Relaxed structures: amorphous Co68B26Ta6

A learned potential made each cell by melting and quenching, and DFT then relaxed it at 0 K.

A cell of the glass, with its volume free (26 B, 68 Co and 6 Ta atoms), relaxed in r2SCAN:
100
Lattice="9.9254 0 0 0 9.9254 0 0 0 9.9254" pbc="T T T"
Co 8.724 0.05 0.008
Co 1.565 9.386 0.137
Co 9.109 4.087 0.151
B 0.103 5.911 0.317
B 7.112 4.641 0.387
Co 0.565 1.893 0.63
Co 8.065 6.355 0.597
Co 6.347 0.362 0.797
B 4.658 1.522 0.881
Co 5.996 3.092 0.933
Ta 1.692 4.177 0.915
B 3.163 8.111 0.92
Co 1.64 6.904 1.054
B 4.711 7.322 1.079
B 6.422 7.34 1.141
B 7.6 8.598 1.215
Co 3.69 5.495 1.256
Co 8.232 1.977 1.388
Co 9.586 8.339 1.619
B 2.073 0.871 1.705
Co 3.837 9.812 1.672
Co 3.769 3.057 2.029
Co 6.014 5.579 2.093
Co 7.788 4.215 2.327
Co 9.764 5.65 2.273
B 1.719 2.411 2.489
Co 9.87 3.327 2.55
Co 5.743 8.562 2.532
Co 0.133 0.812 2.689
Co 1.868 8.994 2.705
Co 3.581 7.333 2.811
Co 5.456 1.307 2.931
B 5.836 3.376 2.919
Co 7.804 9.841 2.914
B 0.802 7.293 2.994
Ta 7.829 7.045 3.193
Co 1.956 5.718 3.346
Co 4.32 5.096 3.416
Co 2.918 1.251 3.605
Co 7.976 2.191 3.757
Co 9.791 8.78 3.951
Co 2.113 3.693 4.177
B 6.518 8.618 4.448
Co 0.527 2.144 4.526
Co 4.325 3.154 4.458
Co 6.645 4.324 4.475
Ta 4.171 9.079 4.522
B 6.171 2.352 4.629
Co 9.217 4.299 4.635
Co 9.792 6.559 4.668
Co 5.647 6.753 4.756
Co 2.046 7.667 4.94
B 4.673 1.335 4.982
Co 6.506 0.492 5.225
Co 8.916 0.578 5.244
Co 3.445 5.856 5.337
Co 1.369 0.044 5.403
B 5.064 4.662 5.606
Co 8.174 8.337 5.619
Co 7.722 5.978 5.731
Co 2.708 1.9 5.931
B 0.326 8.239 5.875
B 1.104 3.468 6.126
Co 1.253 5.429 6.073
Co 7.826 2.7 6.163
B 2.852 9.131 6.495
Co 5.399 2.738 6.613
B 6.699 4.474 6.645
Co 3.1 3.992 6.744
Co 4.504 0.416 6.823
Co 0.228 1.747 6.793
Co 3.995 7.606 6.751
Co 6.167 8.347 6.755
Co 9.468 6.82 7.086
Co 9.327 4.257 7.299
Co 4.998 5.466 7.379
B 2.887 5.976 7.378
Co 9.704 9.404 7.483
Co 1.716 7.806 7.581
Ta 7.129 0.553 7.701
B 8.05 8.196 7.667
Co 2.148 0.456 7.797
B 3.511 1.966 7.895
Co 7.327 6.136 8.011
B 5.363 7.266 8.237
Co 1.468 2.955 8.399
Co 6.868 3.68 8.509
Co 1.31 5.511 8.615
Co 8.89 2.195 8.657
B 0.531 0.894 8.839
B 9.147 5.703 8.763
Co 5.259 1.738 8.906
Ta 4.05 3.947 9.144
Ta 4.263 9.337 9.077
Co 3.442 6.861 9.164
Co 6.875 8.243 9.24
Co 9.733 7.727 9.268
B 7.129 1.896 9.616
Co 5.692 5.968 9.737
Co 2.922 1.616 9.906

A cell of the glass, with its volume free (26 B, 68 Co and 6 Ta atoms), relaxed in r2SCAN:
100
Lattice="9.9066 0 0 0 9.9066 0 0 0 9.9066" pbc="T T T"
Co 8.763 9.189 0.06
Co 4.131 4.844 0.243
Co 8.962 6.443 0.368
Co 0.977 7.88 0.57
Co 5.083 8.356 0.617
Co 5.649 2.985 0.687
B 0.978 5.641 0.661
Co 6.705 0.513 0.857
B 8.596 1.38 0.967
B 3.925 0.239 1.107
B 2.365 9.25 1.117
Co 7.008 4.861 1.201
B 1.505 2.398 1.268
Co 0.526 0.651 1.427
Co 3.536 2.739 1.361
Ta 9.491 3.849 1.399
Ta 2.964 6.806 1.532
Co 7.385 7.85 1.682
B 9.362 8.212 1.874
Co 2.054 4.515 2.219
B 4.098 4.652 2.223
Co 7.301 2.382 2.267
Co 5.416 6.566 2.326
Co 5.075 1.376 2.434
Co 8.349 0.162 2.552
Co 0.399 6.448 2.577
Co 2.585 0.937 2.66
Co 3.817 8.818 2.692
Co 1.21 8.73 2.853
Co 6.052 9.181 3.019
Co 5.823 4.215 3.108
B 7.953 4.001 3.183
Co 7.87 5.956 3.246
Co 1.134 2.596 3.301
Co 3.581 2.986 3.744
B 6.844 1.003 3.807
B 6.671 7.505 3.766
B 1.771 5.585 3.878
Co 0.307 0.497 4.049
Co 9.843 4.547 3.979
Co 3.841 5.434 4.024
Co 2.507 7.389 4.13
Co 8.79 8.133 4.062
Co 8.682 2.393 4.184
B 5.88 5.915 4.305
B 2.636 9.451 4.317
Co 4.42 0.531 4.54
B 8.292 0.375 4.596
Co 5.727 2.514 4.582
Co 4.783 7.696 4.647
B 0.589 2.861 5.202
Co 7.366 4.384 5.213
B 8.799 5.891 5.192
Co 1.997 1.29 5.293
Co 2.094 4.249 5.402
B 4.147 4.15 5.528
Co 0.76 6.379 5.496
Co 7.142 6.866 5.601
Co 1.181 8.692 5.554
Ta 6.506 9.272 5.67
Co 7.342 1.769 5.989
B 9.011 7.463 6.074
Co 3.717 2.383 6.21
Co 5.207 5.704 6.249
Co 9.068 9.472 6.243
Co 9.704 4.29 6.356
Co 3.448 9.414 6.393
Co 9.569 1.737 6.594
Ta 3.099 6.959 6.62
Co 5.764 3.427 6.782
Co 5.286 1.056 7.048
B 1.395 5.323 7.182
Co 1.394 0.249 7.541
Ta 1.626 2.843 7.541
Co 8.174 5.763 7.54
B 6.327 6.711 7.511
Co 8.061 3.297 7.611
Co 3.522 4.6 7.593
Co 7.77 8.143 7.753
B 3.339 0.871 7.898
Co 5.313 8.625 7.896
Ta 0.415 7.593 8.036
Co 7.461 0.654 8.236
B 9.402 9.859 8.164
B 6.162 2.296 8.485
Co 6.075 4.654 8.665
Co 4.521 6.608 8.728
Co 4.115 2.717 8.754
Co 0.092 4.736 8.787
Co 2.973 8.652 8.932
Co 2.181 6.112 8.997
Co 9.846 1.717 9.202
Co 4.922 0.592 9.328
B 8.063 4.815 9.376
B 6.744 8.954 9.4
B 0.903 9.606 9.41
Co 6.745 6.822 9.559
Co 7.724 2.781 9.745
Co 2.434 1.096 9.781
Co 2 3.754 9.772

A cell of the glass, with its volume free (26 B, 68 Co and 6 Ta atoms), relaxed in r2SCAN:
100
Lattice="9.9018 0 0 0 9.9018 0 0 0 9.9018" pbc="T T T"
B 2.659 7.027 0.027
Co 0.007 3.339 0.145
B 9.207 6.955 0.133
Co 1.025 8.191 0.205
Co 8.378 8.724 0.322
Co 1.613 0.57 0.377
Co 1.033 5.748 0.369
Co 5.823 8.47 0.475
Co 5.296 5.742 0.629
Ta 4.868 3.053 0.72
Co 8.901 1.074 0.933
B 7.516 2.709 0.865
Co 8.755 5.192 1.053
Co 2.214 3.944 1.208
Co 3.453 8.539 1.199
B 5.394 0.475 1.254
B 2.754 1.982 1.372
B 7.073 9.836 1.354
Co 7.292 6.89 1.775
Co 3.009 6.136 1.858
B 0.235 9.424 1.881
Co 6.662 4.376 1.974
Co 9.667 7.26 2.086
Co 0.868 2.12 2.161
B 1.629 8.114 2.218
B 0.488 4.198 2.288
Co 8.672 3.132 2.353
B 4.514 4.818 2.393
Co 4.187 1.252 2.531
Co 6.679 1.646 2.453
Co 5.103 6.886 2.615
Co 8.194 8.996 2.702
Co 2.107 0.212 2.761
Co 5.557 9.114 2.845
Co 8.666 5.258 3.443
Co 5.178 3.274 3.513
Ta 2.704 3.43 3.516
Co 3.133 7.981 3.595
B 6.76 7.646 3.692
Ta 8.935 1.168 3.777
B 7.288 3.405 3.757
Ta 1.223 6.123 3.75
Co 0.523 8.76 3.917
B 5.474 0.846 4.045
B 3.937 9.772 4.03
Co 6.436 5.563 4.08
Co 3.923 5.572 4.225
Co 0.249 3.611 4.364
Co 1.339 1.499 4.64
Co 8.509 7.331 4.629
Co 7.061 9.45 4.687
Co 6.691 1.943 5.049
Co 3.928 1.693 5.093
Co 5.102 7.63 5.066
B 2.871 6.925 5.402
Co 2.373 9.494 5.384
Co 7.859 3.993 5.594
Ta 5.207 3.904 5.897
Co 2.095 4.968 5.851
Co 0.942 7.48 6.006
Co 9.363 9.34 6.01
Co 5.152 9.851 6.014
Co 9.213 1.881 6.136
Co 9.629 5.475 6.102
B 7.586 0.618 6.289
B 0.519 3.584 6.35
Co 6.702 6.147 6.335
B 1.074 0.857 6.509
Co 2.338 2.675 6.559
B 8.566 7.1 6.643
Co 4.063 5.984 6.792
Co 7.176 8.522 6.901
Co 3.365 8.237 6.97
B 5.369 7.618 7.129
Co 6.966 2.378 7.392
B 7.217 4.556 7.444
Co 3.058 0.67 7.57
B 3.406 4.058 7.599
Co 8.984 3.538 7.75
Co 1.265 9.241 7.822
Co 4.704 2.213 7.961
Co 1.334 4.331 8.11
Co 1.811 6.687 8.074
Co 8.404 0.459 8.158
Co 9.304 8.005 8.168
Co 5.142 9.414 8.237
Co 0.615 1.739 8.317
Co 5.325 4.675 8.301
Co 9.241 5.622 8.531
B 7.042 9.116 8.818
Ta 7.023 6.706 8.883
Co 4.368 7.22 8.917
B 2.94 8.768 9.041
B 8.285 2.246 9.148
Co 2.646 2.65 9.174
Co 7.28 4.078 9.413
Co 3.267 5.107 9.365
B 9.892 9.781 9.35
Co 6.549 1.182 9.668
Co 3.959 0.725 9.869

A cell of the glass, with its volume free (26 B, 68 Co and 6 Ta atoms), relaxed in r2SCAN:
100
Lattice="9.9066 0 0 0 9.9066 0 0 0 9.9066" pbc="T T T"
Co 0.17 5.306 0.428
B 9.885 7.266 0.358
Co 7.927 6.5 0.543
B 5.935 6.804 0.538
Co 6.283 2.337 0.649
Co 2.32 3.883 0.652
Co 4.641 8.531 0.67
Co 8.889 8.93 0.655
Co 1.102 0.982 0.766
Ta 7.968 4.042 0.995
Co 3.924 6.04 0.974
B 2.533 8.912 0.963
Co 8.654 1.56 1.146
Co 6.736 0.079 1.327
Co 1.801 6.933 1.373
Ta 3.803 0.899 1.486
Co 0.346 3.364 1.946
Ta 4.524 3.668 1.875
B 5.078 7.298 2.139
Co 6.142 5.563 2.237
B 5.906 1.578 2.411
B 0.571 5.278 2.446
Co 9.651 7.123 2.396
B 8.812 9.86 2.356
Co 1.146 9.275 2.476
Ta 7.309 7.946 2.646
Co 2.161 2.174 2.849
Co 3.318 8.086 2.813
B 8.587 2.91 2.975
Co 2.444 4.789 3.014
B 4.061 6.006 2.964
Co 5.234 9.483 3.204
Co 6.661 3.375 3.339
Co 9.847 1.41 3.4
Co 8.492 5.115 3.466
Co 7.431 1.016 3.636
Co 4.668 1.964 3.83
Co 5.38 7.068 4.085
Co 9.162 9.03 4.078
Co 2.943 0.305 4.167
B 3.151 3.202 4.16
B 6.585 5.337 4.216
Co 0.614 3.63 4.331
Co 4.685 4.573 4.329
B 8.95 7.037 4.298
Co 0.734 5.954 4.423
Co 1.519 8.127 4.538
B 0.963 0.203 4.603
Co 3.053 6.441 4.77
Co 8.408 2.921 4.947
B 4.968 0.457 5.082
Co 6.73 9.167 5.07
Co 4.031 8.525 5.239
Co 7.303 6.765 5.425
Co 1.734 1.923 5.608
Co 2.454 4.365 5.615
Co 6.312 1.842 5.834
Ta 9.005 0.745 6.006
Co 3.979 2.563 6.021
Co 6.625 4.289 5.979
Co 8.988 5.171 6.003
Co 9.476 7.734 6.106
Co 4.875 6.108 6.204
Co 1.543 9.474 6.49
Co 1.268 5.937 6.793
Co 4.229 0.244 6.948
B 8.044 2.947 6.892
Co 0.172 3.266 6.876
Co 5.692 8.123 6.934
B 7.714 8.389 6.864
B 3.228 5.647 7.34
Co 3.024 7.766 7.313
Co 6.895 0.299 7.446
Co 4.764 4.272 7.541
B 0.959 7.812 7.481
B 5.012 1.927 7.615
B 3.038 1.742 7.726
Ta 6.992 6.139 7.864
Co 1.021 1.227 8.026
Co 2.354 3.737 7.98
Co 9.103 9.215 8.115
Co 6.565 2.94 8.236
B 0.536 4.815 8.329
Co 8.495 4.355 8.444
Co 9.448 6.711 8.417
Co 8.616 1.775 8.55
B 4.573 8.739 8.481
Co 4.653 6.667 8.716
Co 2.129 6.103 9.041
Co 3.056 0.141 9.1
Co 5.467 0.581 9.207
Co 6.743 8.326 9.205
Co 4.207 2.704 9.337
B 3.75 4.734 9.286
Co 1.184 8.552 9.297
B 7.681 0.275 9.439
B 2.299 2.107 9.407
Co 0.369 3.043 9.469
B 3.112 7.87 9.484
Co 5.835 4.755 9.763
